Relaxed structures from a DFT study of Ir on Mo's site in free-standing monolayer 2H-MoTe2

They can include metastable forms and reference structures, such as a clean host or a free molecule. Learned potentials proposed many of the starting structures, and made any amorphous part.

A slab (IrMo35Te72, charge +2, net moment 1 μB), relaxed in r2SCAN+rVV10:
108
Lattice="21.2375 0 0 -10.6187 18.3922 0 0 0 20" pbc="T T F"
Te 7.103 2.049 8.21
Te 14.15 2.048 8.193
Te 17.685 2.04 8.191
Te 3.594 2.074 8.168
Te 10.627 2.05 8.199
Te -1.759 5.092 8.184
Te 1.783 5.129 8.16
Te 5.326 5.127 8.209
Te 8.861 5.116 8.2
Te 12.393 5.113 8.203
Te 15.93 5.104 8.212
Te -3.545 8.164 8.207
Te -0.002 8.158 8.221
Te 3.547 8.174 8.202
Te 7.089 8.179 8.199
Te 10.624 8.176 8.203
Te 14.156 8.173 8.194
Te -5.321 11.24 8.207
Te -1.778 11.235 8.199
Te 1.762 11.234 8.204
Te 5.305 11.231 8.205
Te 8.848 11.231 8.194
Te 12.385 11.244 8.213
Te -7.087 14.323 8.184
Te -3.554 14.311 8.222
Te -0.009 14.301 8.204
Te 3.523 14.296 8.199
Te 7.055 14.281 8.205
Te 10.61 14.297 8.191
Te 8.769 17.325 8.175
Te -5.285 17.371 8.16
Te -1.766 17.377 8.202
Te 1.76 17.37 8.206
Te 5.277 17.362 8.204
Te 0.051 1.986 8.325
Te -8.873 17.443 8.326
Mo 10.617 0.011 10.001
Mo 14.15 0.014 10
Mo 3.675 0.074 10
Mo 15.922 3.044 10
Mo 1.902 3.146 9.999
Mo 5.327 3.076 10
Mo 8.868 3.074 10.001
Mo 12.396 3.067 10.001
Mo 19.428 3.073 9.999
Mo -3.514 6.109 10
Mo 0.012 6.077 9.999
Mo 3.528 6.128 10
Mo 7.096 6.143 10.001
Mo 10.624 6.134 10.001
Mo 14.16 6.138 10.001
Mo -1.782 9.193 10
Mo 1.78 9.19 10
Mo 5.317 9.189 10.001
Mo 8.854 9.202 10.001
Mo 12.396 9.194 10.001
Mo 15.914 9.188 10.001
Mo 7.087 12.246 10
Mo -7.085 12.294 10.001
Mo -3.548 12.252 10
Mo -0.011 12.255 10
Mo 3.534 12.259 10.001
Mo 10.597 12.268 10
Mo -1.769 15.339 10.001
Mo 1.765 15.323 10.001
Mo 5.292 15.317 10
Mo 8.833 15.331 9.999
Mo 12.376 15.288 9.999
Mo -5.349 15.364 10
Ir 10.4 18.266 9.997
Mo -3.547 18.382 10.001
Mo 7.074 18.375 10
Te 0.05 1.984 11.671
Te -8.875 17.443 11.671
Te 7.103 2.049 11.791
Te 14.15 2.047 11.807
Te 17.686 2.038 11.808
Te 3.593 2.074 11.832
Te 10.627 2.05 11.803
Te -1.758 5.092 11.816
Te 1.782 5.129 11.84
Te 5.326 5.127 11.792
Te 8.861 5.116 11.802
Te 12.393 5.113 11.798
Te 15.93 5.104 11.788
Te -3.545 8.163 11.794
Te -0.002 8.157 11.779
Te 3.547 8.174 11.799
Te 7.089 8.179 11.802
Te 10.624 8.176 11.798
Te 14.157 8.174 11.807
Te -5.321 11.24 11.794
Te -1.778 11.234 11.801
Te 1.762 11.233 11.797
Te 5.305 11.232 11.796
Te 8.848 11.231 11.807
Te 12.385 11.245 11.788
Te -7.088 14.323 11.816
Te -3.554 14.311 11.779
Te -0.009 14.301 11.797
Te 3.524 14.296 11.802
Te 7.057 14.282 11.794
Te 10.609 14.298 11.808
Te 8.771 17.326 11.823
Te -5.286 17.371 11.84
Te -1.766 17.376 11.8
Te 1.761 17.37 11.795
Te 5.278 17.362 11.795

A slab (IrMo35Te72, charge +2, net moment 3 μB), relaxed in r2SCAN+rVV10:
108
Lattice="21.2375 0 0 -10.6187 18.3922 0 0 0 20" pbc="T T F"
Te -1.765 5.14 8.147
Te 7.089 2.044 8.208
Te 14.156 2.049 8.199
Te 17.689 2.032 8.207
Te 3.567 2.059 8.173
Te 10.623 2.051 8.198
Te 1.764 5.119 8.161
Te 5.308 5.12 8.212
Te 8.855 5.114 8.202
Te 12.392 5.112 8.201
Te 15.936 5.117 8.215
Te -3.545 8.183 8.201
Te 0 8.169 8.225
Te 3.544 8.173 8.2
Te 7.083 8.176 8.2
Te 10.62 8.178 8.199
Te 14.16 8.179 8.197
Te -5.31 11.243 8.196
Te -1.769 11.243 8.197
Te 1.765 11.238 8.2
Te 5.304 11.234 8.202
Te 8.851 11.235 8.195
Te 12.39 11.245 8.217
Te -7.063 14.306 8.178
Te -3.543 14.308 8.22
Te -0.004 14.305 8.198
Te 3.526 14.296 8.197
Te 7.065 14.29 8.215
Te 10.62 14.302 8.189
Te 8.764 17.331 8.174
Te -5.279 17.364 8.16
Te -1.762 17.376 8.202
Te 1.761 17.369 8.204
Te 5.268 17.355 8.19
Te -8.849 17.4 8.314
Te -0.006 1.955 8.37
Mo 10.62 0.012 10
Mo 14.15 0.004 10
Mo 3.677 0.052 10
Mo 1.877 3.141 10
Mo 5.314 3.067 10
Mo 8.857 3.07 10
Mo 12.391 3.068 10
Mo 15.924 3.062 10
Mo 19.393 3.188 10
Mo -3.503 6.139 10
Mo 0 6.087 10
Mo 3.508 6.129 10
Mo 7.087 6.138 10
Mo 10.626 6.139 10
Mo 14.154 6.143 10
Mo -5.315 9.206 10
Mo -1.787 9.207 10
Mo 1.786 9.199 10
Mo 5.313 9.194 10
Mo 8.851 9.2 10
Mo 12.391 9.188 10
Mo -3.542 12.247 10
Mo 7.082 12.239 10
Mo -7.062 12.284 10
Mo -0.002 12.264 10
Mo 3.532 12.259 10
Mo 10.602 12.276 10
Mo -1.762 15.336 10
Mo 1.765 15.319 10
Mo 5.284 15.326 10
Mo 8.851 15.327 10
Mo 12.411 15.258 10
Mo -5.331 15.356 10
Ir 10.461 18.184 10
Mo -3.545 18.377 10
Mo 7.031 18.355 10
Te -0.007 1.955 11.629
Te -8.849 17.4 11.685
Te 7.089 2.044 11.792
Te 14.156 2.049 11.801
Te 17.689 2.032 11.793
Te 3.567 2.059 11.827
Te 10.623 2.051 11.802
Te 1.764 5.119 11.839
Te 5.308 5.12 11.788
Te 8.855 5.114 11.798
Te 12.392 5.112 11.799
Te 15.936 5.117 11.785
Te -3.545 8.182 11.799
Te 0 8.169 11.775
Te 3.544 8.173 11.8
Te 7.083 8.176 11.8
Te 10.62 8.178 11.801
Te 14.16 8.179 11.803
Te -5.31 11.243 11.804
Te -1.769 11.243 11.803
Te 1.765 11.238 11.8
Te 5.304 11.234 11.798
Te 8.851 11.236 11.805
Te 12.39 11.245 11.783
Te -7.064 14.306 11.822
Te -3.543 14.308 11.781
Te -0.004 14.305 11.802
Te 3.526 14.296 11.802
Te 7.064 14.29 11.785
Te 10.62 14.302 11.811
Te 8.764 17.331 11.826
Te -5.279 17.364 11.84
Te -1.762 17.376 11.799
Te 1.761 17.369 11.796
Te 5.268 17.355 11.809
Te -1.765 5.139 11.853

A slab (IrMo35Te72, net moment 1 μB), relaxed in r2SCAN+rVV10:
108
Lattice="21.2375 0 0 -10.6187 18.3922 0 0 0 20" pbc="T T F"
Te 8.717 17.294 8.137
Te 7.102 2.039 8.222
Te 10.629 2.047 8.205
Te 14.159 2.045 8.194
Te 17.704 2.03 8.213
Te 3.599 2.078 8.162
Te -1.756 5.124 8.155
Te 1.778 5.116 8.175
Te 5.317 5.13 8.222
Te 8.859 5.115 8.199
Te 12.398 5.112 8.209
Te 15.945 5.106 8.221
Te -3.538 8.176 8.208
Te 0.005 8.162 8.229
Te 3.542 8.181 8.192
Te 7.087 8.181 8.206
Te 10.627 8.18 8.209
Te 14.163 8.177 8.196
Te -5.309 11.243 8.208
Te -1.772 11.24 8.194
Te 1.76 11.237 8.203
Te 5.298 11.23 8.206
Te 8.85 11.238 8.194
Te 12.394 11.255 8.222
Te -7.064 14.314 8.162
Te -3.549 14.316 8.229
Te -0.008 14.299 8.203
Te 3.514 14.29 8.193
Te 7.043 14.274 8.209
Te 10.612 14.315 8.209
Te -5.296 17.375 8.174
Te -1.762 17.37 8.193
Te 1.756 17.366 8.207
Te 5.262 17.352 8.206
Te 0.034 1.943 8.382
Te -8.911 17.451 8.376
Mo 10.612 -0.002 9.999
Mo 14.139 0.008 9.999
Mo 3.679 0.108 10.001
Mo 15.923 3.044 10
Mo 1.93 3.129 10.001
Mo 5.322 3.073 10
Mo 8.873 3.079 10
Mo 12.404 3.062 9.999
Mo -1.814 3.164 10
Mo -3.497 6.129 10
Mo -0.002 6.082 10
Mo 7.103 6.144 10
Mo 10.623 6.133 10
Mo 14.167 6.144 10
Mo 3.515 6.161 10
Mo -1.777 9.209 9.999
Mo 1.791 9.2 9.999
Mo 5.304 9.191 9.999
Mo 8.854 9.21 9.999
Mo 12.403 9.196 10
Mo 15.921 9.194 10
Mo 7.077 12.238 9.999
Mo -7.062 12.3 10.001
Mo -3.533 12.25 10
Mo -0.011 12.256 9.999
Mo 3.527 12.262 9.999
Mo 10.596 12.269 10
Mo -8.798 15.247 10.001
Mo -1.756 15.344 9.999
Mo 1.764 15.315 9.999
Mo 5.269 15.305 9.999
Mo 8.805 15.326 10
Mo -5.352 15.352 10.001
Ir 10.299 18.194 10
Mo 7.052 18.345 9.999
Mo -3.525 18.356 10
Te 0.033 1.943 11.618
Te -8.912 17.451 11.624
Te 7.102 2.04 11.778
Te 10.629 2.046 11.793
Te 14.159 2.044 11.804
Te 17.704 2.03 11.786
Te 3.599 2.079 11.839
Te -1.756 5.124 11.844
Te 1.778 5.117 11.825
Te 5.317 5.131 11.778
Te 8.859 5.115 11.8
Te 12.398 5.112 11.79
Te 15.945 5.106 11.778
Te -3.538 8.176 11.791
Te 0.005 8.162 11.77
Te 3.542 8.182 11.806
Te 7.086 8.182 11.793
Te 10.626 8.18 11.79
Te 14.163 8.177 11.803
Te -5.308 11.243 11.792
Te -1.771 11.239 11.804
Te 1.761 11.237 11.795
Te 5.298 11.23 11.792
Te 8.849 11.238 11.805
Te 12.393 11.254 11.778
Te -7.064 14.314 11.84
Te -3.548 14.316 11.771
Te -0.007 14.299 11.795
Te 3.514 14.29 11.805
Te 7.042 14.274 11.788
Te 10.611 14.315 11.791
Te -5.295 17.375 11.827
Te -1.761 17.37 11.807
Te 1.756 17.365 11.791
Te 5.262 17.351 11.792
Te 8.717 17.295 11.863

A slab (IrMo35Te72, net moment 1 μB), relaxed in r2SCAN+rVV10:
108
Lattice="21.2375 0 0 -10.6187 18.3922 0 0 0 20" pbc="T T F"
Te 0.009 2.189 8.143
Te 5.291 17.345 8.144
Te 3.545 2.047 8.199
Te 7.077 2.039 8.222
Te 10.623 2.043 8.197
Te 14.172 2.031 8.218
Te 17.727 2.046 8.228
Te 1.784 5.149 8.218
Te 5.318 5.115 8.195
Te 8.855 5.106 8.207
Te 12.396 5.102 8.212
Te 15.933 5.107 8.197
Te -1.77 5.165 8.195
Te -3.538 8.186 8.209
Te 0.005 8.202 8.195
Te 3.546 8.19 8.204
Te 7.081 8.17 8.207
Te 10.623 8.169 8.201
Te 14.165 8.166 8.204
Te -5.299 11.231 8.195
Te -1.766 11.248 8.202
Te 1.768 11.248 8.204
Te 5.306 11.236 8.195
Te 8.836 11.231 8.22
Te 12.407 11.227 8.221
Te 10.62 14.247 8.174
Te -7.059 14.283 8.164
Te -3.548 14.309 8.227
Te -0.001 14.308 8.195
Te 3.548 14.306 8.228
Te 7.067 14.297 8.17
Te -5.313 17.361 8.174
Te -1.772 17.371 8.206
Te 1.766 17.371 8.21
Te -8.929 17.365 8.359
Te 8.958 17.409 8.39
Mo 3.612 0.014 10
Mo 10.613 0.011 10
Ir 0.069 0.36 10
Mo -1.716 3.138 10
Mo 1.773 3.084 10
Mo 5.296 3.085 10
Mo 8.863 3.062 10
Mo 12.388 3.052 10
Mo 15.94 3.08 10
Mo -3.544 6.137 10
Mo 3.567 6.149 10
Mo 7.078 6.123 10
Mo 10.623 6.131 10
Mo 14.175 6.125 10
Mo -0.006 6.174 10
Mo -5.309 9.2 10
Mo -1.759 9.208 10
Mo 1.768 9.205 10
Mo 5.312 9.204 10
Mo 8.852 9.178 10
Mo 12.396 9.174 10
Mo -3.542 12.244 10
Mo 3.545 12.243 10
Mo 10.621 12.247 10
Mo -7.035 12.269 10
Mo -0.001 12.273 10
Mo 7.042 12.273 10
Mo 8.849 15.168 10
Mo 12.405 15.153 10
Mo -5.347 15.346 10
Mo -1.756 15.332 10
Mo 1.754 15.327 10
Mo 5.341 15.353 10
Mo -3.559 18.365 10
Mo 3.563 18.359 10
Mo 6.945 18.362 10
Te -8.929 17.365 11.642
Te 8.958 17.409 11.61
Te 3.545 2.047 11.801
Te 7.076 2.039 11.778
Te 10.623 2.042 11.803
Te 14.172 2.031 11.782
Te 17.727 2.045 11.772
Te 1.784 5.149 11.781
Te 5.318 5.115 11.805
Te 8.855 5.106 11.793
Te 12.396 5.102 11.789
Te 15.933 5.107 11.803
Te -1.77 5.165 11.805
Te -3.538 8.186 11.791
Te 0.005 8.202 11.805
Te 3.546 8.19 11.795
Te 7.081 8.17 11.793
Te 10.623 8.169 11.799
Te 14.165 8.166 11.797
Te -5.299 11.231 11.805
Te -1.766 11.248 11.797
Te 1.768 11.248 11.796
Te 5.306 11.236 11.805
Te 8.836 11.231 11.78
Te 12.407 11.227 11.779
Te 10.62 14.247 11.826
Te -7.059 14.283 11.837
Te -3.548 14.309 11.773
Te -0.001 14.308 11.804
Te 3.548 14.306 11.772
Te 7.067 14.297 11.83
Te -5.313 17.361 11.826
Te -1.772 17.371 11.794
Te 1.766 17.371 11.79
Te 0.009 2.189 11.857
Te 5.291 17.345 11.856

A slab (IrMo35Te72, net moment 3 μB), relaxed in r2SCAN+rVV10:
108
Lattice="21.2375 0 0 -10.6187 18.3922 0 0 0 20" pbc="T T F"
Te -1.76 5.196 8.114
Te 5.248 17.323 8.114
Te 10.623 2.046 8.201
Te 14.17 2.029 8.21
Te 3.545 2.05 8.205
Te 7.089 2.05 8.202
Te 1.763 5.148 8.177
Te 5.306 5.115 8.218
Te 8.855 5.11 8.206
Te 12.403 5.103 8.213
Te 15.947 5.111 8.211
Te -3.545 8.189 8.21
Te 0.004 8.196 8.218
Te 3.544 8.186 8.203
Te 7.084 8.175 8.2
Te 10.622 8.173 8.207
Te 14.159 8.173 8.2
Te -5.306 11.24 8.205
Te -1.769 11.249 8.199
Te 1.764 11.247 8.196
Te 5.305 11.234 8.204
Te 8.845 11.245 8.215
Te 12.39 11.234 8.202
Te -7.052 14.287 8.201
Te -3.527 14.302 8.2
Te -0.004 14.304 8.2
Te 3.529 14.296 8.219
Te 7.044 14.294 8.168
Te 10.626 14.305 8.207
Te -8.759 17.322 8.167
Te -5.281 17.367 8.208
Te -1.765 17.371 8.204
Te 1.759 17.371 8.209
Te 17.734 2.027 8.263
Te -0.018 2.003 8.356
Te 8.888 17.411 8.363
Mo 7.093 0.009 10
Mo 10.612 0.008 10
Mo 12.392 3.049 10
Mo 5.32 3.058 10
Mo 8.856 3.066 10
Mo 15.917 3.075 10
Mo 1.832 3.159 10
Mo -1.788 3.306 10
Mo -3.501 6.14 10
Mo -0.015 6.135 10
Mo 3.519 6.148 10
Mo 7.086 6.138 10
Mo 10.625 6.129 10
Mo 14.175 6.141 10
Mo -1.777 9.219 10
Mo 1.782 9.218 9.999
Mo 5.317 9.193 9.999
Mo 8.848 9.194 10
Mo 12.395 9.195 10
Mo 15.917 9.203 10
Mo 3.53 12.244 9.999
Mo -7.078 12.256 10
Mo -3.535 12.266 10
Mo -0.002 12.265 9.999
Mo 7.059 12.277 9.999
Mo 10.632 12.26 9.999
Mo 8.793 15.224 9.999
Mo -8.809 15.318 9.999
Mo -5.291 15.318 9.999
Mo -1.768 15.326 10
Mo 1.752 15.326 10
Mo 5.308 15.34 9.999
Ir -10.371 18.268 10.001
Mo 6.868 18.295 10
Mo -7.058 18.383 10
Mo 3.556 18.357 10
Te -0.019 2.004 11.646
Te 8.887 17.41 11.637
Te 17.735 2.026 11.737
Te 10.623 2.046 11.799
Te 14.17 2.029 11.79
Te 3.545 2.051 11.797
Te 7.089 2.05 11.798
Te 1.763 5.148 11.823
Te 5.306 5.115 11.782
Te 8.855 5.111 11.794
Te 12.403 5.103 11.788
Te 15.947 5.111 11.79
Te -3.545 8.189 11.79
Te 0.004 8.196 11.781
Te 3.544 8.186 11.796
Te 7.084 8.175 11.799
Te 10.622 8.173 11.792
Te 14.159 8.174 11.8
Te -5.306 11.241 11.795
Te -1.77 11.249 11.8
Te 1.764 11.247 11.803
Te 5.306 11.234 11.794
Te 8.845 11.246 11.783
Te 12.389 11.234 11.797
Te -7.053 14.287 11.798
Te -3.527 14.302 11.799
Te -0.004 14.304 11.799
Te 3.529 14.295 11.78
Te 7.046 14.295 11.829
Te 10.625 14.306 11.79
Te -8.759 17.321 11.832
Te -5.281 17.366 11.792
Te -1.764 17.371 11.796
Te 1.76 17.371 11.79
Te -1.76 5.196 11.886
Te 5.248 17.323 11.885

A slab (IrMo35Te72, charge +1), relaxed in r2SCAN+rVV10:
108
Lattice="21.2375 0 0 -10.6187 18.3922 0 0 0 20" pbc="T T F"
Te 8.73 17.302 8.149
Te 7.115 2.045 8.219
Te 10.632 2.047 8.204
Te 14.153 2.042 8.192
Te 17.693 2.028 8.198
Te 3.628 2.095 8.156
Te -1.749 5.075 8.183
Te 1.791 5.119 8.171
Te 5.329 5.14 8.219
Te 8.864 5.118 8.196
Te 12.397 5.112 8.207
Te 15.936 5.097 8.217
Te -3.542 8.158 8.211
Te 0 8.151 8.227
Te 3.543 8.183 8.194
Te 7.088 8.184 8.204
Te 10.626 8.179 8.207
Te 14.159 8.174 8.195
Te -5.325 11.246 8.211
Te -1.782 11.233 8.198
Te 1.756 11.233 8.206
Te 5.297 11.231 8.205
Te 8.845 11.235 8.192
Te 12.382 11.252 8.217
Te -7.099 14.339 8.182
Te -3.561 14.318 8.227
Te -0.013 14.298 8.205
Te 3.514 14.291 8.196
Te 7.042 14.272 8.208
Te 10.603 14.308 8.197
Te -5.291 17.385 8.171
Te -1.761 17.37 8.193
Te 1.756 17.364 8.205
Te 5.262 17.355 8.208
Te 0.081 1.947 8.357
Te -8.893 17.488 8.357
Mo 10.615 -0.001 10
Mo 14.139 0.011 10
Mo 3.685 0.127 10
Mo 15.922 3.033 10
Mo 1.952 3.129 10
Mo 5.34 3.084 10
Mo 8.88 3.083 10
Mo 12.405 3.063 10
Mo 19.438 3.062 10
Mo -3.504 6.099 10
Mo 0.008 6.068 10
Mo 7.111 6.149 10
Mo 10.625 6.134 10
Mo 14.165 6.139 10
Mo 3.525 6.16 10
Mo -1.781 9.195 10
Mo 1.785 9.192 10
Mo 5.307 9.193 10
Mo 8.856 9.212 10
Mo 12.399 9.197 10
Mo 15.914 9.188 10
Mo 7.079 12.239 10
Mo -7.09 12.307 10
Mo -3.547 12.253 10
Mo -0.018 12.252 10
Mo 3.527 12.261 10.001
Mo 10.587 12.272 10
Mo -1.767 15.343 10
Mo 1.763 15.317 10
Mo 5.276 15.308 10
Mo 8.81 15.335 10
Mo 12.37 15.302 10
Mo -5.36 15.365 10
Ir 10.309 18.213 10
Mo -3.523 18.365 10
Mo 7.067 18.354 10
Te 0.081 1.947 11.643
Te -8.893 17.488 11.643
Te 7.115 2.045 11.782
Te 10.632 2.047 11.797
Te 14.153 2.042 11.809
Te 17.694 2.028 11.802
Te 3.628 2.095 11.844
Te -1.749 5.075 11.817
Te 1.791 5.118 11.83
Te 5.329 5.14 11.782
Te 8.864 5.118 11.804
Te 12.397 5.112 11.794
Te 15.937 5.097 11.783
Te -3.542 8.158 11.789
Te 0 8.15 11.773
Te 3.543 8.182 11.807
Te 7.088 8.184 11.797
Te 10.626 8.179 11.794
Te 14.159 8.175 11.805
Te -5.325 11.246 11.789
Te -1.782 11.233 11.803
Te 1.756 11.233 11.795
Te 5.297 11.231 11.795
Te 8.845 11.235 11.809
Te 12.382 11.252 11.783
Te -7.099 14.339 11.817
Te -3.561 14.317 11.773
Te -0.014 14.297 11.795
Te 3.514 14.291 11.805
Te 7.042 14.272 11.793
Te 10.603 14.308 11.803
Te -5.291 17.384 11.829
Te -1.761 17.37 11.807
Te 1.755 17.364 11.795
Te 5.263 17.355 11.793
Te 8.731 17.302 11.851

A slab (IrMo35Te72, charge +1, net moment 2 μB), relaxed in r2SCAN+rVV10:
108
Lattice="21.2375 0 0 -10.6187 18.3922 0 0 0 20" pbc="T T F"
Te 7.092 2.049 8.208
Te 14.145 2.048 8.208
Te 17.665 2.048 8.186
Te 3.573 2.052 8.184
Te 10.618 2.051 8.198
Te -1.768 5.115 8.166
Te 1.768 5.115 8.167
Te 5.311 5.122 8.211
Te 8.851 5.117 8.203
Te 12.387 5.116 8.203
Te 15.927 5.12 8.211
Te -3.545 8.173 8.204
Te -0.001 8.158 8.223
Te 3.542 8.174 8.203
Te 7.082 8.18 8.199
Te 10.618 8.181 8.204
Te 14.153 8.18 8.2
Te -5.31 11.237 8.204
Te -1.77 11.234 8.201
Te 1.766 11.234 8.2
Te 5.306 11.237 8.203
Te 8.847 11.245 8.206
Te 12.387 11.245 8.206
Te -7.065 14.301 8.195
Te -3.534 14.3 8.211
Te -0.002 14.299 8.201
Te 3.529 14.3 8.21
Te 7.061 14.3 8.195
Te 10.616 14.31 8.199
Te -5.26 17.357 8.173
Te -1.759 17.372 8.202
Te 1.756 17.371 8.202
Te 5.258 17.356 8.173
Te 8.781 17.376 8.248
Te -8.789 17.38 8.256
Te -0.001 1.933 8.37
Mo 3.668 0.03 10
Mo 10.618 0.01 9.999
Mo 17.571 0.024 10
Mo 1.864 3.132 10
Mo 5.319 3.072 10
Mo 8.858 3.072 10
Mo 12.379 3.071 10
Mo 15.92 3.071 10
Mo 19.376 3.135 10
Mo -3.518 6.129 10
Mo 0 6.08 10
Mo 3.517 6.13 10
Mo 7.084 6.144 10
Mo 10.619 6.138 9.999
Mo 14.154 6.142 10
Mo -1.782 9.195 10
Mo 1.78 9.196 10
Mo 5.314 9.194 9.999
Mo 8.847 9.202 9.999
Mo 12.388 9.202 10
Mo 15.921 9.195 10
Mo -7.077 12.269 10
Mo -3.538 12.253 10
Mo -0.002 12.256 9.999
Mo 3.535 12.253 9.999
Mo 7.073 12.268 9.999
Mo 10.616 12.274 10
Mo -8.831 15.304 10
Mo -5.309 15.339 10
Mo -1.762 15.329 10
Mo 1.758 15.328 9.999
Mo 5.304 15.338 9.999
Mo 8.825 15.305 10
Ir 10.609 18.16 9.999
Mo -3.531 18.385 10
Mo 3.529 18.383 9.999
Te -0.001 1.932 11.63
Te -8.789 17.38 11.744
Te 7.092 2.05 11.791
Te 14.145 2.048 11.791
Te 17.665 2.048 11.814
Te 3.573 2.052 11.816
Te 10.618 2.051 11.801
Te -1.768 5.115 11.834
Te 1.768 5.115 11.833
Te 5.311 5.122 11.789
Te 8.851 5.117 11.796
Te 12.386 5.116 11.796
Te 15.926 5.12 11.789
Te -3.545 8.173 11.796
Te -0.001 8.159 11.776
Te 3.542 8.174 11.796
Te 7.082 8.18 11.8
Te 10.618 8.181 11.795
Te 14.153 8.18 11.8
Te -5.31 11.237 11.796
Te -1.77 11.234 11.799
Te 1.766 11.235 11.799
Te 5.306 11.237 11.795
Te 8.847 11.245 11.793
Te 12.387 11.245 11.793
Te -7.065 14.301 11.805
Te -3.534 14.3 11.789
Te -0.002 14.299 11.798
Te 3.529 14.3 11.788
Te 7.06 14.3 11.804
Te 10.616 14.31 11.801
Te -5.26 17.357 11.827
Te -1.759 17.372 11.797
Te 1.756 17.371 11.797
Te 5.257 17.356 11.826
Te 8.78 17.375 11.751

A slab (IrMo35Te72, charge +2, net moment 1 μB), relaxed in HSE06:
108
Lattice="21.0747 0 0 -10.5374 18.2512 0 0 0 20" pbc="T T F"
Te 7.052 2.031 8.217
Te 10.547 2.034 8.207
Te 14.041 2.03 8.199
Te 17.549 2.022 8.2
Te 3.571 2.062 8.179
Te -1.746 5.054 8.189
Te 1.77 5.092 8.163
Te 5.286 5.092 8.217
Te 8.793 5.077 8.206
Te 12.298 5.074 8.212
Te 15.81 5.064 8.223
Te -3.518 8.102 8.213
Te -0.002 8.093 8.231
Te 3.519 8.114 8.207
Te 7.035 8.118 8.207
Te 10.543 8.114 8.211
Te 14.048 8.111 8.201
Te -1.764 11.148 8.205
Te 1.747 11.147 8.211
Te 5.262 11.145 8.213
Te 8.779 11.146 8.199
Te -5.279 11.153 8.213
Te 12.29 11.16 8.223
Te -7.033 14.212 8.189
Te -3.529 14.202 8.231
Te -0.01 14.19 8.211
Te 3.494 14.185 8.204
Te 6.999 14.17 8.216
Te 10.526 14.189 8.2
Te -5.243 17.238 8.163
Te -1.751 17.241 8.207
Te 1.745 17.235 8.213
Te 5.234 17.228 8.215
Te 8.693 17.187 8.167
Te 0.049 1.966 8.339
Te -8.81 17.311 8.339
Mo 10.534 0.009 10.001
Mo 14.038 0.014 10.001
Mo 3.653 0.071 10
Mo 12.303 3.042 10.001
Mo 15.798 3.015 10
Mo 1.888 3.128 10
Mo 5.292 3.056 10
Mo 8.802 3.051 10.001
Mo 19.277 3.053 10
Mo 0.013 6.024 10
Mo -3.483 6.065 10
Mo 3.499 6.086 10
Mo 7.043 6.098 10.001
Mo 10.542 6.087 10.001
Mo 14.052 6.093 10.001
Mo -1.77 9.124 10
Mo 1.768 9.119 10
Mo 5.274 9.119 10.001
Mo 8.787 9.135 10.001
Mo 12.302 9.123 10.001
Mo 15.792 9.117 10
Mo 7.031 12.15 10.001
Mo -7.025 12.203 10
Mo -3.52 12.155 10
Mo -0.013 12.16 10
Mo 3.504 12.167 10.001
Mo 10.51 12.176 10
Mo -5.313 15.25 10
Mo -1.755 15.222 10
Mo 1.751 15.202 10.001
Mo 5.245 15.197 10.001
Mo 8.762 15.226 10
Mo 12.283 15.168 10
Ir 10.294 18.111 10
Mo -3.517 18.237 10
Mo 7.029 18.226 10
Te 0.049 1.966 11.661
Te -8.81 17.311 11.66
Te 7.052 2.031 11.784
Te 10.547 2.034 11.795
Te 14.041 2.03 11.802
Te 17.55 2.022 11.8
Te 3.57 2.062 11.821
Te -1.745 5.054 11.811
Te 1.77 5.092 11.837
Te 5.285 5.092 11.784
Te 8.793 5.077 11.795
Te 12.299 5.074 11.79
Te 15.81 5.064 11.778
Te -3.518 8.102 11.787
Te -0.002 8.093 11.769
Te 3.519 8.114 11.794
Te 7.035 8.118 11.794
Te 10.543 8.115 11.79
Te 14.048 8.111 11.8
Te -1.765 11.148 11.796
Te 1.747 11.147 11.79
Te 5.262 11.145 11.789
Te 8.779 11.146 11.802
Te -5.279 11.153 11.788
Te 12.291 11.161 11.777
Te -7.033 14.213 11.811
Te -3.529 14.202 11.769
Te -0.01 14.19 11.79
Te 3.494 14.185 11.798
Te 7 14.171 11.785
Te 10.526 14.189 11.8
Te -5.243 17.238 11.837
Te -1.751 17.241 11.794
Te 1.745 17.235 11.788
Te 5.234 17.228 11.786
Te 8.692 17.187 11.833
